Relaxed structures from a DFT study of interstitial F in amorphous In-Ga-Zn oxide (In:Ga:Zn = 1:3:6)

They can include metastable forms and reference structures, such as a clean host or a free molecule. Learned potentials proposed many of the starting structures, and made any amorphous part.

A periodic cell (FGa21In7O84Zn42, charge -1), relaxed in r2SCAN:
155
Lattice="12.3828 0 0 0 12.3828 0 0 0 12.3828" pbc="T T T"
Zn 0.26 3.876 0.142
O 10.674 3.895 0.231
O 0.278 1.983 0.338
O 3.793 2.917 0.566
O 0.703 7.549 0.553
O 2.981 5.477 0.66
Ga 1.107 9.362 0.723
O 11.698 9.911 0.73
Ga 5.076 1.652 0.812
Ga 7.723 10.107 0.796
Zn 10.466 8.436 0.877
Zn 11.254 11.789 0.917
O 9.851 6.662 0.982
O 2.451 0.022 1.099
O 6.857 2.109 1.124
O 9.959 0.786 1.284
Zn 7.466 3.917 1.321
Ga 5.439 8.736 1.264
Zn 8.058 0.543 1.37
Zn 4.649 6.057 1.376
Ga 1.203 1.234 1.688
O 7.217 8.375 1.82
Zn 2.401 4.186 2.014
O 0.327 4.908 1.959
Zn 10.773 4.316 2.117
Zn 8.218 6.512 2.052
O 6.246 5.25 2.167
Ga 0.392 6.729 2.169
O 1.958 9.723 2.253
O 7.791 11.199 2.264
O 12.329 0.093 2.471
O 4.798 10.175 2.456
Zn 3.733 11.771 2.478
O 4.76 1.125 2.567
O 8.876 4.432 2.602
O 4.676 7.587 2.601
O 1.839 2.524 2.914
O 11.422 7.719 3.055
Zn 10.62 0.911 3.21
Zn 1.075 11.141 3.302
O 1.693 7.135 3.424
Zn 3.275 8.76 3.365
Zn 6.51 1.564 3.475
Zn 6.374 10.74 3.502
O 10.984 2.909 3.603
O 3.603 4.574 3.577
O 8.465 1.554 3.658
Zn 3.718 2.346 3.722
Zn 6.43 7.764 3.747
Ga 5.461 4.809 3.768
Ga 9.147 3.227 4.002
O 8.334 7.023 3.978
O 2.604 12.046 4.062
Zn 0.431 3.016 4.325
Ga 10.121 7.4 4.312
O 5.72 3.122 4.4
Zn 0.553 8.381 4.413
Zn 2.291 5.707 4.52
O 6.458 12.338 4.632
O 0.231 10.205 4.707
O 10.198 12.068 4.674
O 6.512 9.324 4.899
O 5.982 6.076 5.016
Zn 8.346 12.33 5.065
O 10.303 5.898 5.343
O 3.159 9.04 5.283
Ga 10.974 10.597 5.33
O 9.982 8.959 5.364
Ga 2.194 0.628 5.519
O 0.565 1.467 5.49
O 8.432 3.796 5.533
O 1.101 4.45 5.541
O 3.773 1.647 5.612
In 8.055 5.824 5.832
Zn 8.123 9.304 6.026
Zn 4.88 9.493 5.996
Zn 5.279 0.334 6.078
Zn 5.064 3.059 6.25
O 0.241 7.669 6.22
O 2.871 6.312 6.282
Zn 4.777 6.315 6.51
In 11.868 5.581 6.679
O 8.444 11.169 6.733
In 2.174 8.199 6.976
Ga 2.369 4.606 7.142
O 7.847 7.609 7.094
O 5.277 11.082 7.121
O 6.296 1.805 7.152
Zn 12.267 2.042 7.153
Zn 7.972 2.92 7.169
Zn 11.063 8.508 7.203
O 11.329 10.465 7.187
O 2.172 0.013 7.273
O 4.315 4.438 7.347
O 4.88 8.035 7.415
O 7.444 4.877 7.748
Zn 0.691 11.165 7.703
O 11.359 3.647 7.777
Zn 10.004 12.01 7.897
O 9.225 1.649 7.985
O 10.608 6.787 8.026
O 1.773 2.955 8.078
O 1.103 5.534 8.129
Zn 7.058 11.068 8.081
O 2.286 9.967 8.199
O 11.922 0.433 8.344
Ga 6.477 7.966 8.324
Zn 3.839 11.22 8.386
Ga 2.509 1.369 8.534
Zn 8.886 5.973 8.666
O 4.191 0.877 8.857
Zn 5.73 4.673 8.904
F 1.018 7.991 8.915
Ga 5.878 1.5 8.952
Ga 10.118 2.798 9.091
O 7.123 9.44 9.198
In 0.381 4.178 9.477
O 6.007 6.684 9.598
Zn 11.701 7.27 9.59
O 9.293 11.286 9.565
O 6.696 12.339 9.621
O 6.289 3.016 9.816
O 9.388 4.359 9.776
O 11.04 9.02 9.901
Zn 2.514 9.231 10.016
O 1.758 0.747 10.132
Ga 12.299 0.817 10.145
O 11.628 2.535 10.214
In 8.988 9.236 10.182
O 4.125 10.729 10.319
O 4.336 4.932 10.425
O 8.759 7.067 10.387
Ga 8.432 0.153 10.538
Ga 4.486 6.752 10.709
O 9.087 1.827 10.838
Zn 7.869 3.395 10.785
O 11.949 5.813 10.771
O 2.877 7.517 10.766
Zn 11.849 10.277 10.993
O 1.617 4.277 11.179
Ga 5.795 11.355 11.184
O 11.516 12.114 11.341
Zn 7.133 6.623 11.378
O 1.516 10.177 11.462
In 2.841 11.983 11.512
In 9.919 5.544 11.567
Zn 1.494 6.373 11.579
Ga 3.381 4.141 11.715
O 4.808 0.361 11.935
O 7.803 4.889 12.038
O 7.576 11.854 12.012
O 9.133 9.462 12.249
Zn 10.589 1.976 12.25
O 5.447 7.156 12.273
O 6.046 9.851 12.275

A periodic cell (FGa21In7O84Zn42, charge -1), relaxed in HSE06:
155
Lattice="12.3828 0 0 0 12.3828 0 0 0 12.3828" pbc="T T T"
Zn 0.253 3.873 0.126
O 10.67 3.894 0.227
O 0.277 1.984 0.343
O 3.797 2.924 0.562
O 0.714 7.549 0.56
O 2.99 5.478 0.65
Ga 1.103 9.359 0.729
O 11.697 9.909 0.735
Ga 5.065 1.652 0.824
Ga 7.708 10.108 0.793
Zn 10.447 8.447 0.852
Zn 11.27 11.802 0.915
O 9.837 6.674 0.955
O 2.442 0.026 1.094
O 6.843 2.103 1.158
O 9.958 0.787 1.285
Zn 7.46 3.917 1.321
Ga 5.44 8.746 1.27
Zn 8.061 0.538 1.353
Zn 4.657 6.073 1.366
Ga 1.203 1.241 1.69
O 7.213 8.381 1.819
O 0.336 4.905 1.944
Zn 2.41 4.194 2.017
Zn 10.784 4.286 2.114
Zn 8.234 6.505 2.058
O 6.24 5.247 2.17
Ga 0.396 6.72 2.166
O 1.951 9.727 2.253
O 7.785 11.199 2.252
O 12.331 0.103 2.47
O 4.793 10.181 2.452
Zn 3.717 11.773 2.485
O 4.748 1.119 2.569
O 8.884 4.426 2.595
O 4.676 7.598 2.591
O 1.841 2.525 2.913
O 11.416 7.676 3.063
Zn 10.609 0.912 3.212
Zn 1.066 11.144 3.309
O 1.688 7.13 3.421
Zn 3.273 8.766 3.364
Zn 6.509 1.57 3.478
Zn 6.373 10.742 3.495
O 10.983 2.914 3.614
O 3.599 4.592 3.577
O 8.47 1.563 3.675
Zn 3.719 2.343 3.724
Zn 6.433 7.763 3.741
Ga 5.453 4.812 3.766
Ga 9.147 3.235 4.004
O 8.338 7.012 3.978
O 2.591 12.044 4.074
Zn 0.44 3.015 4.333
Ga 10.118 7.384 4.322
O 5.699 3.126 4.393
Zn 0.53 8.367 4.397
Zn 2.292 5.72 4.537
O 6.462 12.341 4.626
O 0.21 10.19 4.688
O 10.195 12.056 4.669
O 6.513 9.324 4.889
O 5.98 6.071 5.012
Zn 8.348 12.336 5.071
O 3.17 9.03 5.288
Ga 10.969 10.591 5.326
O 10.299 5.901 5.37
O 9.986 8.951 5.358
Ga 2.197 0.631 5.528
O 0.578 1.479 5.505
O 8.42 3.808 5.522
O 3.774 1.639 5.611
O 1.101 4.459 5.554
In 8.046 5.824 5.833
Zn 8.124 9.299 6.015
Zn 4.892 9.484 6.009
Zn 5.293 0.331 6.078
Zn 5.052 3.052 6.249
O 0.246 7.661 6.21
O 2.862 6.324 6.304
Zn 4.769 6.32 6.505
In 11.869 5.581 6.689
O 8.441 11.163 6.733
In 2.162 8.212 6.958
Ga 2.361 4.613 7.15
O 7.856 7.601 7.082
O 5.278 11.084 7.126
O 6.296 1.811 7.153
Zn 12.282 2.043 7.173
Zn 7.975 2.929 7.165
Zn 11.067 8.498 7.175
O 11.333 10.463 7.177
O 2.171 0.022 7.281
O 4.304 4.44 7.339
O 4.912 8.028 7.412
O 7.454 4.886 7.744
Zn 0.692 11.168 7.706
O 11.369 3.654 7.785
Zn 10.004 12 7.904
O 9.236 1.664 7.981
O 10.62 6.789 8.026
O 1.777 2.957 8.092
O 1.093 5.527 8.133
Zn 7.059 11.058 8.091
O 2.288 9.959 8.191
Ga 6.499 7.948 8.322
O 11.927 0.43 8.356
Zn 3.836 11.227 8.387
Ga 2.508 1.372 8.545
Zn 8.902 5.968 8.67
O 4.19 0.889 8.853
Ga 5.877 1.498 8.947
Zn 5.725 4.668 8.9
F 1.007 7.999 8.9
Ga 10.132 2.802 9.086
O 7.149 9.418 9.188
In 0.379 4.187 9.482
O 6.008 6.676 9.594
Zn 11.7 7.273 9.592
O 9.279 11.282 9.567
O 6.689 12.341 9.623
O 6.299 3.013 9.799
O 9.398 4.353 9.779
O 11.032 9.016 9.936
Zn 2.521 9.236 10.019
O 1.762 0.741 10.139
Ga 12.307 0.822 10.151
O 11.638 2.537 10.206
In 8.991 9.232 10.185
O 4.116 10.746 10.326
O 4.345 4.928 10.436
O 8.766 7.061 10.388
Ga 8.423 0.15 10.534
Ga 4.493 6.746 10.708
O 2.886 7.509 10.737
O 9.087 1.816 10.836
Zn 7.878 3.391 10.768
O 11.943 5.809 10.773
Zn 11.855 10.276 11.013
O 1.619 4.282 11.174
Ga 5.784 11.371 11.196
O 11.525 12.118 11.339
Zn 7.134 6.606 11.368
O 1.523 10.174 11.473
In 2.837 11.985 11.519
In 9.918 5.537 11.566
Zn 1.513 6.378 11.585
Ga 3.378 4.142 11.714
O 4.795 0.369 11.942
O 7.808 4.876 12.033
O 7.562 11.86 12.004
Zn 10.585 1.974 12.248
O 9.113 9.474 12.24
O 5.451 7.165 12.262
O 6.034 9.864 12.279
